Relaxed point defects in Sc2O3 (R-3c)

Each is one defect in a periodic cell, named by the atoms that it adds and removes. Nearby atoms may have rearranged, and its site needn't be the most stable one. Unless it was free, the lattice is the bulk crystal's, which may come from another functional.

Cr in place of one Sc atom (CrO48Sc31, charge +3), loosely relaxed in r2SCAN:
80
Lattice="-5.3327 -9.2364 0 -10.6653 0 0 -5.3327 -3.0788 -9.4811" pbc="T T T"
Sc -10.71 -9.2 -9.197
Sc -8.008 -4.68 -9.197
Sc -13.275 -4.598 -9.197
Sc -15.996 -9.24 -9.13
O -14.849 -10.813 -8.318
O -17.929 -9.441 -8.315
O -12.541 -9.436 -8.296
O -9.882 -7.551 -8.299
O -15.207 -7.462 -8.317
O -12.259 -6.141 -8.299
O -6.887 -6.146 -8.296
O -9.848 -4.785 -8.297
O -12.562 -2.895 -8.296
O -9.836 -11.03 -8.146
O -15.298 -4.434 -8.145
O -6.852 -3.007 -8.145
Sc -13.329 -7.674 -7.444
Sc -8.019 -7.707 -7.443
Sc -10.644 -3.094 -7.441
Cr -5.326 -3.076 -7.387
Sc -18.619 -10.802 -6.761
Sc -13.331 -10.725 -6.759
Sc -16.038 -6.183 -6.76
Sc -10.663 -6.161 -6.777
O -11.384 -11.006 -6.002
O -8.796 -9.098 -5.963
O -14.141 -6.307 -5.962
O -6.109 -4.361 -6
O -14.498 -3.114 -6.001
O -9.051 -3.072 -5.964
O -16.788 -10.934 -5.937
O -14.134 -9.075 -5.938
O -17.069 -7.703 -5.937
O -11.742 -7.712 -5.939
O -8.779 -6.316 -5.938
O -11.467 -4.45 -5.94
Sc -10.641 -9.225 -5.07
Sc -13.327 -4.644 -5.07
Sc -8.017 -4.607 -5.068
Sc -15.996 -9.238 -5.032
Sc -13.324 -7.713 -4.426
Sc -7.989 -7.688 -4.427
Sc -10.678 -3.079 -4.427
Sc -5.332 -3.083 -4.387
O -12.245 -9.26 -3.578
O -15.19 -7.866 -3.551
O -9.859 -7.866 -3.567
O -12.543 -6.004 -3.567
O -7.189 -5.981 -3.576
O -9.588 -4.609 -3.566
O -4.269 -4.635 -3.558
O -12.554 -3.241 -3.577
O -7.204 -3.221 -3.555
O -4.516 -1.387 -3.557
O -6.922 -9.226 -3.55
O -9.878 -1.386 -3.549
Sc -10.663 -6.16 -2.72
Sc -5.335 -6.184 -2.706
Sc -8.014 -1.523 -2.706
Sc -2.641 -1.535 -2.706
Sc -10.628 -9.258 -2.063
Sc -13.364 -4.64 -2.063
Sc -7.996 -4.579 -2.064
Sc -15.996 -9.238 -2.03
O -14.131 -9.391 -1.154
O -8.76 -9.39 -1.151
O -11.415 -7.546 -1.184
O -6.129 -7.546 -1.154
O -14.412 -6.189 -1.15
O -9.087 -6.116 -1.183
O -11.487 -4.815 -1.182
O -6.135 -4.794 -1.16
O -3.442 -2.922 -1.161
O -11.73 -1.538 -1.153
O -6.412 -1.524 -1.158
O -8.816 -2.896 -1.15
Sc -13.242 -7.704 -0.391
Sc -8.035 -7.618 -0.394
Sc -10.713 -3.151 -0.392
Sc -5.328 -3.078 -0.308

Cr in place of one Sc atom (CrO48Sc31, charge -3, atomic moments summing to 3.4 μB), loosely relaxed in r2SCAN:
80
Lattice="-5.3327 -9.2364 0 -10.6653 0 0 -5.3327 -3.0788 -9.4811" pbc="T T T"
Sc -10.66 -9.253 -9.16
Sc -16 -9.242 -9.167
Sc -13.352 -4.615 -9.158
Sc -7.985 -4.607 -9.159
O -14.942 -10.763 -8.289
O -9.544 -10.704 -8.33
O -17.842 -9.391 -8.286
O -12.54 -9.388 -8.296
O -15.2 -7.568 -8.296
O -9.857 -7.537 -8.302
O -12.262 -6.166 -8.298
O -6.931 -6.17 -8.294
O -15.17 -4.863 -8.328
O -9.871 -4.773 -8.294
O -12.522 -2.924 -8.307
O -7.263 -2.911 -8.331
Cr -5.328 -3.083 -7.528
Sc -13.347 -7.703 -7.425
Sc -7.989 -7.713 -7.419
Sc -10.661 -3.062 -7.422
Sc -18.726 -10.819 -6.808
Sc -13.259 -10.815 -6.809
Sc -10.661 -6.156 -6.803
Sc -16 -6.08 -6.807
O -16.813 -10.937 -5.93
O -11.469 -10.883 -5.865
O -14.115 -9.096 -5.93
O -8.79 -9.086 -5.925
O -17.061 -7.683 -5.926
O -11.736 -7.687 -5.926
O -14.138 -6.323 -5.927
O -8.806 -6.328 -5.919
O -11.449 -4.465 -5.923
O -6.175 -4.499 -5.859
O -14.362 -3.113 -5.894
O -9.066 -3.073 -5.924
Sc -15.991 -9.239 -5.07
Sc -10.659 -9.23 -5.039
Sc -13.323 -4.624 -5.041
Sc -8.007 -4.623 -5.035
Sc -5.329 -3.08 -4.519
Sc -13.336 -7.696 -4.427
Sc -7.988 -7.698 -4.427
Sc -10.663 -3.064 -4.428
O -6.923 -9.239 -3.556
O -15.2 -7.855 -3.566
O -4.253 -4.612 -3.551
O -7.196 -3.244 -3.551
O -9.853 -1.373 -3.556
O -4.532 -1.378 -3.556
O -12.263 -9.21 -3.53
O -9.853 -7.851 -3.545
O -12.523 -6.01 -3.545
O -7.215 -6.014 -3.526
O -9.603 -4.61 -3.539
O -12.509 -3.247 -3.542
Sc -10.66 -6.161 -2.674
Sc -5.327 -6.151 -2.697
Sc -2.67 -1.551 -2.693
Sc -7.984 -1.55 -2.696
Sc -15.996 -9.232 -2.056
Sc -10.664 -9.239 -2.055
Sc -13.332 -4.613 -2.061
Sc -7.995 -4.618 -2.054
O -14.128 -9.394 -1.189
O -8.802 -9.401 -1.194
O -11.456 -7.538 -1.182
O -6.133 -7.533 -1.189
O -14.404 -6.158 -1.205
O -9.07 -6.155 -1.182
O -11.473 -4.783 -1.178
O -6.13 -4.77 -1.188
O -8.791 -2.92 -1.197
O -3.468 -2.917 -1.187
O -11.733 -1.55 -1.196
O -6.399 -1.549 -1.192
Sc -13.34 -7.688 -0.311
Sc -7.997 -7.715 -0.311
Sc -10.648 -3.081 -0.314
Sc -5.325 -3.078 -0.317

Cr in place of one Sc atom (CrO114Sc75, charge +1, atomic moments summing to 1.8 μB), relaxed in r2SCAN:
190
Lattice="0 0 -14.2216 7.999 10.7758 4.7405 13.3316 -1.5394 -4.7405" pbc="T T T"
O 14.322 -0.127 -17.753
Sc 10.701 0.001 -16.275
O 12.628 -0.198 -15.494
O 7.216 -0.154 -15.414
O 9.887 1.68 -15.411
O 15.204 1.69 -15.419
O 12.267 3.073 -15.413
O 15.205 4.462 -15.41
Sc 8.006 1.544 -14.543
Sc 13.351 1.547 -14.549
Sc 16.006 6.161 -14.539
Sc 10.678 3.076 -13.902
Sc 16.004 3.082 -13.904
Sc 18.689 7.701 -13.888
O 14.137 0.151 -13.058
O 11.747 1.515 -13.065
O 3.469 0.162 -13.044
O 8.794 0.162 -13.036
O 6.404 1.547 -13.037
O 3.419 2.901 -13.048
O 8.806 2.921 -13.038
O 14.129 2.918 -13.049
O 11.463 4.776 -13.033
O 16.798 4.777 -13.036
O 14.413 6.164 -13.035
O 16.821 7.542 -13.03
O 19.692 9.372 -12.97
Sc 5.335 0.007 -12.171
Sc 10.662 0.003 -12.17
Sc 8.003 4.616 -12.181
Sc 13.335 4.621 -12.173
Sc 16.008 9.236 -12.173
Sc 2.633 1.523 -11.557
Sc 8 1.543 -11.53
Sc 13.333 1.537 -11.539
Sc 5.321 6.157 -11.536
Sc 10.666 6.166 -11.525
Sc 15.999 6.156 -11.528
O 1.509 -0.045 -10.75
O 6.923 0.006 -10.662
O 12.265 0 -10.671
O 4.51 1.38 -10.673
O 9.871 1.385 -10.669
O 15.2 1.382 -10.672
O 7.206 3.248 -10.664
O 12.536 3.235 -10.675
O 4.26 4.613 -10.672
O 9.592 4.629 -10.662
O 14.929 4.617 -10.667
O 7.199 6.004 -10.674
O 12.536 6.004 -10.664
O 17.872 6.003 -10.673
O 15.208 7.861 -10.669
O 12.255 9.243 -10.654
O 17.61 9.247 -10.68
O 9.854 7.869 -10.64
Sc 5.331 3.073 -9.807
Sc 10.668 3.082 -9.805
Sc 16.003 3.078 -9.801
Sc 7.969 7.674 -9.833
Sc 13.337 7.702 -9.799
Sc 18.647 7.704 -9.807
Sc 5.325 -0.002 -9.163
Sc 10.672 0.003 -9.16
Sc 8.006 4.625 -9.158
Sc 13.337 4.619 -9.162
Sc 15.997 9.243 -9.161
Sc 21.325 9.233 -9.156
Sc 10.67 9.26 -9.164
O 3.439 -0.152 -8.324
O 8.807 -0.157 -8.288
O 14.134 -0.157 -8.291
O 6.129 1.695 -8.299
O 11.464 1.705 -8.296
O 3.743 3.084 -8.297
O 9.07 3.089 -8.294
O 14.406 3.08 -8.291
O 6.139 4.464 -8.298
O 11.464 4.468 -8.3
O 16.8 4.462 -8.294
O 14.125 6.321 -8.295
O 8.801 6.385 -8.312
O 6.421 7.7 -8.3
O 11.729 7.717 -8.294
O 17.072 7.7 -8.305
O 14.134 9.083 -8.294
O 19.461 9.09 -8.315
O 8.731 9.302 -8.221
Sc 2.67 1.544 -7.433
Sc 7.998 1.541 -7.437
Sc 13.332 1.542 -7.425
Sc 5.332 6.155 -7.434
Sc 10.668 6.169 -7.437
Sc 15.998 6.161 -7.431
Cr 7.998 10.748 -7.347
Sc 5.337 3.079 -6.792
Sc 10.674 3.094 -6.794
Sc 15.996 3.077 -6.786
Sc 7.981 7.715 -6.79
Sc 13.337 7.7 -6.788
Sc 18.668 7.7 -6.795
O 7.181 9.46 -5.998
O 1.868 0.158 -5.931
O 7.214 0.158 -5.918
O 12.538 0.163 -5.931
O 4.265 1.538 -5.93
O 9.602 1.545 -5.931
O 14.924 1.53 -5.906
O 7.209 2.913 -5.921
O 12.532 2.911 -5.913
O 4.544 4.782 -5.927
O 9.861 4.79 -5.936
O 15.202 4.778 -5.923
O 6.937 6.172 -5.93
O 12.257 6.16 -5.93
O 17.597 6.163 -5.931
O 15.205 7.546 -5.922
O 9.858 7.555 -5.947
O 12.528 9.397 -5.931
O 17.87 9.395 -5.928
Sc 0.002 0.001 -5.055
Sc 5.337 0 -5.062
Sc 10.677 0.04 -5.088
Sc 7.999 4.617 -5.061
Sc 13.33 4.61 -5.06
Sc 10.663 9.226 -5.067
Sc 16.001 9.244 -5.055
Sc 2.667 1.538 -4.422
Sc 8.009 1.529 -4.415
Sc 13.336 1.503 -4.399
Sc 5.333 6.165 -4.42
Sc 10.666 6.156 -4.426
Sc 15.998 6.163 -4.42
O 3.745 0 -3.556
O 9.134 -0.036 -3.567
O 6.143 1.379 -3.552
O 11.461 1.374 -3.559
O 3.464 3.236 -3.555
O 8.798 3.23 -3.556
O 6.406 4.623 -3.557
O 11.735 4.623 -3.555
O 17.069 4.622 -3.554
O 8.8 5.997 -3.558
O 14.13 5.996 -3.555
O 6.145 7.872 -3.579
O 11.461 7.862 -3.571
O 9.062 9.233 -3.575
O 14.121 3.222 -3.55
O 16.801 7.857 -3.543
O 14.406 9.243 -3.549
O 19.738 9.24 -3.548
Sc 5.335 3.082 -2.695
Sc 10.668 3.082 -2.693
Sc 15.994 3.08 -2.695
Sc 8 7.694 -2.691
Sc 13.334 7.699 -2.692
Sc 18.671 7.699 -2.684
Sc 5.34 -0.003 -2.05
Sc 10.664 9.24 -2.056
Sc 0.005 0.003 -2.042
Sc 8 4.618 -2.05
Sc 13.333 4.624 -2.049
Sc 16.01 9.237 -2.04
O 1.878 -0.163 -1.193
O 4.533 1.695 -1.189
O 6.924 3.079 -1.183
O 4.535 4.458 -1.182
O 9.871 4.452 -1.184
O 7.2 6.317 -1.188
O 12.532 6.32 -1.185
O 17.887 6.324 -1.164
O 9.597 7.7 -1.19
O 14.932 7.7 -1.182
O 7.204 9.083 -1.191
O 12.533 9.082 -1.192
O 17.893 9.086 -1.153
Sc 2.671 1.524 -0.336
Sc 5.333 6.16 -0.322
Sc 10.664 6.157 -0.318
Sc 5.321 3.078 0.321
Sc 7.998 7.701 0.318
Sc 13.333 7.697 0.32
O 6.125 4.773 1.186
O 9.07 6.165 1.189
O 6.131 7.54 1.19
O 11.464 7.54 1.193
O 8.796 9.393 1.189
O 14.136 9.394 1.184
Sc 10.666 9.241 2.047
O 6.932 9.243 3.568

Cr in place of one Sc atom (CrO114Sc75, charge -1, atomic moments summing to 3.5 μB), relaxed in r2SCAN:
190
Lattice="0 0 -14.2216 7.999 10.7758 4.7405 13.3316 -1.5394 -4.7405" pbc="T T T"
O 14.412 -0.026 -17.785
Cr 13.334 -1.534 -16.881
Sc 10.719 -0.03 -16.3
O 7.198 -0.159 -15.402
O 12.597 -0.145 -15.447
O 9.884 1.687 -15.411
O 15.209 1.692 -15.406
O 12.263 3.076 -15.404
O 15.204 4.456 -15.403
Sc 8.015 1.535 -14.554
Sc 13.345 1.537 -14.544
Sc 16.004 6.156 -14.54
Sc 10.671 3.071 -13.905
Sc 16.004 3.076 -13.902
Sc 18.667 7.715 -13.895
O 19.336 9.409 -13.069
O 3.476 0.155 -13.035
O 8.806 0.159 -13.037
O 14.128 0.163 -13.026
O 6.412 1.536 -13.039
O 11.744 1.535 -13.04
O 3.47 2.918 -13.038
O 8.801 2.92 -13.041
O 14.138 2.924 -13.03
O 11.462 4.771 -13.031
O 16.8 4.775 -13.035
O 14.403 6.152 -13.031
O 16.786 7.538 -13.036
Sc 5.334 0.003 -12.164
Sc 10.679 -0.007 -12.179
Sc 7.999 4.617 -12.172
Sc 13.333 4.616 -12.168
Sc 16.011 9.248 -12.171
Sc 2.621 1.494 -11.532
Sc 8.007 1.539 -11.536
Sc 13.34 1.535 -11.531
Sc 5.334 6.157 -11.531
Sc 10.667 6.16 -11.523
Sc 16.002 6.165 -11.532
O 6.942 0.001 -10.666
O 12.263 0 -10.661
O 4.535 1.375 -10.669
O 9.876 1.382 -10.669
O 15.208 1.38 -10.664
O 7.203 3.237 -10.669
O 12.538 3.236 -10.663
O 4.266 4.618 -10.668
O 9.595 4.617 -10.667
O 14.929 4.621 -10.663
O 7.206 6.003 -10.669
O 12.537 6.001 -10.661
O 17.869 6.008 -10.666
O 9.87 7.857 -10.663
O 15.199 7.858 -10.662
O 12.262 9.239 -10.665
O 17.596 9.246 -10.66
O 1.704 0.003 -10.521
Sc 5.329 3.07 -9.812
Sc 10.668 3.079 -9.8
Sc 16.001 3.081 -9.801
Sc 7.998 7.713 -9.796
Sc 13.327 7.706 -9.796
Sc 18.674 7.711 -9.808
Sc 0.038 -0.002 -9.21
Sc 5.341 0.002 -9.159
Sc 10.666 0.001 -9.159
Sc 7.998 4.628 -9.162
Sc 13.333 4.619 -9.156
Sc 16.001 9.238 -9.161
Sc 10.64 9.25 -9.141
O 8.794 -0.156 -8.302
O 14.128 -0.158 -8.291
O 6.134 1.703 -8.299
O 11.461 1.698 -8.295
O 3.738 3.071 -8.296
O 9.071 3.085 -8.301
O 14.405 3.079 -8.293
O 6.129 4.464 -8.301
O 11.463 4.463 -8.293
O 16.8 4.461 -8.295
O 8.8 6.324 -8.3
O 14.132 6.315 -8.294
O 6.405 7.697 -8.304
O 11.734 7.703 -8.29
O 17.073 7.699 -8.295
O 8.789 9.102 -8.303
O 14.134 9.077 -8.291
O 19.477 9.081 -8.306
O 3.51 -0.181 -8.243
Sc 2.668 1.525 -7.437
Sc 8.003 1.546 -7.432
Sc 13.329 1.54 -7.419
Sc 5.345 6.167 -7.432
Sc 10.66 6.164 -7.426
Sc 16.002 6.158 -7.432
Sc 13.33 -1.538 -6.774
Sc 5.33 3.081 -6.795
Sc 10.664 3.076 -6.785
Sc 15.996 3.076 -6.786
Sc 13.332 7.692 -6.789
Sc 18.671 7.7 -6.797
Sc 8.009 7.761 -6.811
O 7.191 9.433 -5.953
O 1.87 0.158 -5.917
O 7.193 0.163 -5.935
O 12.524 0.158 -5.929
O 4.261 1.544 -5.92
O 9.581 1.548 -5.93
O 14.925 1.538 -5.923
O 7.197 2.937 -5.933
O 12.531 2.915 -5.924
O 4.537 4.781 -5.925
O 9.867 4.776 -5.927
O 15.199 4.774 -5.925
O 6.934 6.184 -5.932
O 12.264 6.152 -5.918
O 17.597 6.159 -5.929
O 9.868 7.538 -5.92
O 15.204 7.533 -5.927
O 12.557 9.386 -5.912
O 17.873 9.395 -5.929
Sc 0 -0.001 -5.053
Sc 5.332 -0.001 -5.06
Sc 10.648 -0.017 -5.055
Sc 7.994 4.637 -5.072
Sc 13.331 4.6 -5.055
Sc 16.003 9.231 -5.066
Sc 10.696 9.215 -5.025
Sc 2.666 1.54 -4.415
Sc 13.334 1.495 -4.399
Sc 7.995 1.552 -4.425
Sc 10.665 6.148 -4.418
Sc 5.337 6.169 -4.426
Sc 15.998 6.152 -4.418
O 3.737 -0.002 -3.556
O 6.124 1.385 -3.56
O 11.456 1.386 -3.564
O 3.464 3.24 -3.554
O 8.795 3.248 -3.559
O 14.128 3.22 -3.552
O 6.403 4.625 -3.56
O 11.738 4.611 -3.552
O 17.069 4.61 -3.558
O 8.796 6.003 -3.553
O 14.132 5.992 -3.551
O 6.138 7.863 -3.559
O 16.792 7.853 -3.563
O 14.406 9.228 -3.558
O 19.736 9.238 -3.554
O 9.038 0.034 -3.546
O 11.465 7.827 -3.524
O 9.079 9.23 -3.535
Sc 5.334 3.081 -2.691
Sc 10.661 3.067 -2.69
Sc 15.999 3.062 -2.689
Sc 8.004 7.702 -2.688
Sc 13.336 7.689 -2.681
Sc 18.659 7.697 -2.69
Sc 8.001 4.62 -2.054
Sc 15.99 9.237 -2.055
Sc 5.332 0.003 -2.047
Sc 13.336 4.607 -2.049
Sc 10.669 9.23 -2.03
O 1.876 -0.158 -1.193
O 4.537 1.701 -1.186
O 6.933 3.077 -1.19
O 4.538 4.46 -1.188
O 9.868 4.459 -1.182
O 7.202 6.316 -1.184
O 12.542 6.305 -1.175
O 17.859 6.31 -1.196
O 9.593 7.69 -1.172
O 14.928 7.694 -1.182
O 7.203 9.077 -1.178
O 12.539 9.066 -1.168
O 17.851 9.073 -1.207
Sc 2.661 1.537 -0.308
Sc 5.333 6.157 -0.321
Sc 10.671 6.151 -0.315
Sc 5.334 3.071 0.32
Sc 8 7.695 0.327
Sc 13.338 7.696 0.331
O 6.132 4.773 1.182
O 9.074 6.156 1.189
O 6.129 7.536 1.183
O 11.467 7.534 1.192
O 8.796 9.394 1.19
O 14.134 9.398 1.19
Sc 10.667 9.236 2.059
O 6.92 9.236 3.546

Cr in place of one Sc atom (CrO114Sc75, charge -2, atomic moments summing to 4.3 μB), relaxed in r2SCAN:
190
Lattice="0 0 -14.2216 7.999 10.7758 4.7405 13.3316 -1.5394 -4.7405" pbc="T T T"
O 14.463 0.074 -17.811
Sc 10.737 -0.037 -16.287
O 7.197 -0.156 -15.405
O 9.885 1.689 -15.411
O 15.208 1.694 -15.401
O 12.261 3.087 -15.4
O 15.205 4.461 -15.401
O 12.533 -0.11 -15.345
Sc 8.018 1.534 -14.557
Sc 13.338 1.543 -14.522
Sc 16.011 6.158 -14.535
Sc 10.669 3.075 -13.905
Sc 16.002 3.076 -13.902
Sc 18.681 7.714 -13.891
O 19.392 9.407 -13.07
O 3.47 0.16 -13.044
O 8.807 0.16 -13.038
O 14.123 0.163 -13.022
O 6.414 1.532 -13.042
O 11.734 1.566 -13.005
O 3.503 2.93 -13.031
O 8.798 2.92 -13.043
O 14.145 2.93 -13.014
O 11.465 4.777 -13.037
O 16.799 4.775 -13.033
O 14.403 6.156 -13.033
O 16.795 7.54 -13.033
Cr 0 0.001 -12.256
Sc 5.32 0.01 -12.168
Sc 10.682 -0.003 -12.179
Sc 7.996 4.616 -12.172
Sc 13.334 4.618 -12.165
Sc 16.018 9.249 -12.167
Sc 2.598 1.495 -11.547
Sc 8.004 1.535 -11.538
Sc 13.339 1.537 -11.527
Sc 5.337 6.155 -11.531
Sc 10.667 6.155 -11.53
Sc 16.002 6.166 -11.531
O 6.933 0 -10.668
O 12.259 0.001 -10.656
O 4.52 1.371 -10.669
O 9.868 1.38 -10.663
O 15.208 1.379 -10.659
O 7.193 3.226 -10.675
O 12.538 3.242 -10.658
O 4.266 4.622 -10.664
O 9.594 4.61 -10.674
O 14.927 4.626 -10.661
O 7.201 5.986 -10.673
O 12.536 6.004 -10.662
O 17.857 5.994 -10.658
O 9.877 7.849 -10.682
O 15.198 7.859 -10.659
O 12.267 9.239 -10.674
O 17.593 9.243 -10.661
O 1.635 -0.027 -10.609
Sc 5.319 3.065 -9.817
Sc 10.667 3.079 -9.8
Sc 15.997 3.082 -9.803
Sc 8.016 7.694 -9.791
Sc 13.324 7.708 -9.794
Sc 18.653 7.697 -9.776
Sc 5.328 -0.001 -9.165
Sc 10.663 0.001 -9.156
Sc 7.989 4.617 -9.166
Sc 13.327 4.623 -9.155
Sc 10.641 9.243 -9.151
Sc 15.997 9.243 -9.161
O 3.488 -0.172 -8.265
O 8.791 -0.158 -8.297
O 14.131 -0.159 -8.293
O 6.13 1.698 -8.304
O 11.464 1.699 -8.298
O 3.734 3.069 -8.297
O 9.069 3.077 -8.304
O 14.405 3.083 -8.298
O 6.119 4.456 -8.302
O 11.456 4.466 -8.294
O 16.793 4.462 -8.296
O 8.786 6.282 -8.291
O 14.129 6.316 -8.292
O 6.401 7.69 -8.302
O 11.736 7.696 -8.293
O 17.05 7.708 -8.271
O 8.819 9.004 -8.329
O 14.127 9.083 -8.292
O 19.457 9.071 -8.278
Sc 2.654 1.526 -7.44
Sc 7.999 1.543 -7.431
Sc 13.333 1.541 -7.425
Sc 5.346 6.163 -7.427
Sc 10.644 6.168 -7.428
Sc 15.995 6.16 -7.425
Sc 5.327 3.074 -6.798
Sc 10.663 3.077 -6.791
Sc 16.001 3.082 -6.791
Sc 13.322 7.698 -6.791
Sc 18.661 7.704 -6.782
Sc 7.993 7.779 -6.804
O 1.87 0.157 -5.915
O 7.196 0.162 -5.932
O 12.531 0.164 -5.934
O 4.26 1.538 -5.924
O 9.584 1.545 -5.933
O 14.929 1.552 -5.944
O 7.198 2.933 -5.933
O 12.531 2.927 -5.935
O 4.532 4.769 -5.926
O 9.869 4.771 -5.924
O 15.197 4.776 -5.923
O 6.925 6.174 -5.929
O 12.258 6.155 -5.919
O 17.585 6.159 -5.915
O 9.861 7.535 -5.921
O 15.192 7.535 -5.918
O 12.54 9.39 -5.918
O 17.863 9.403 -5.917
O 7.155 9.352 -5.841
Sc 0 0.001 -5.054
Sc 5.332 -0.002 -5.061
Sc 10.658 -0.014 -5.051
Sc 7.995 4.636 -5.076
Sc 13.326 4.609 -5.055
Sc 15.993 9.234 -5.06
Sc 10.665 9.229 -5.041
Sc 7.996 10.773 -4.505
Sc 2.669 1.541 -4.418
Sc 8.005 1.546 -4.426
Sc 13.339 1.52 -4.412
Sc 5.333 6.161 -4.424
Sc 10.66 6.155 -4.421
Sc 15.996 6.151 -4.412
O 3.74 -0.001 -3.556
O 6.13 1.383 -3.564
O 11.459 1.386 -3.563
O 3.468 3.241 -3.557
O 8.799 3.247 -3.562
O 14.132 3.24 -3.554
O 6.405 4.618 -3.562
O 11.734 4.615 -3.552
O 17.068 4.609 -3.554
O 8.789 6.008 -3.556
O 14.127 6 -3.551
O 16.792 7.853 -3.557
O 14.401 9.235 -3.553
O 19.736 9.237 -3.551
O 9.05 0.023 -3.55
O 6.101 7.836 -3.517
O 11.463 7.836 -3.534
O 9.079 9.237 -3.538
Sc 5.337 3.076 -2.692
Sc 10.664 3.063 -2.688
Sc 16 3.054 -2.687
Sc 7.992 7.714 -2.7
Sc 13.331 7.695 -2.684
Sc 18.663 7.697 -2.683
Sc 8.001 4.624 -2.057
Sc 13.337 4.61 -2.05
Sc 15.995 9.236 -2.05
Sc 0.001 0 -2.029
Sc 5.333 0.004 -2.05
Sc 10.66 9.231 -2.046
O 1.876 -0.154 -1.193
O 4.548 1.704 -1.192
O 6.942 3.077 -1.194
O 4.544 4.465 -1.194
O 9.866 4.464 -1.186
O 7.203 6.317 -1.182
O 12.541 6.311 -1.18
O 17.865 6.309 -1.194
O 9.588 7.691 -1.178
O 14.93 7.692 -1.183
O 7.201 9.078 -1.174
O 12.536 9.071 -1.174
O 17.857 9.074 -1.2
Sc 2.661 1.557 -0.31
Sc 5.332 6.16 -0.32
Sc 10.669 6.156 -0.321
Sc 5.34 3.071 0.315
Sc 8 7.695 0.325
Sc 13.338 7.699 0.327
O 6.134 4.776 1.176
O 9.073 6.153 1.184
O 6.129 7.539 1.184
O 11.467 7.536 1.184
O 8.796 9.395 1.188
O 14.138 9.397 1.186
Sc 10.667 9.235 2.058
O 6.927 9.228 3.546
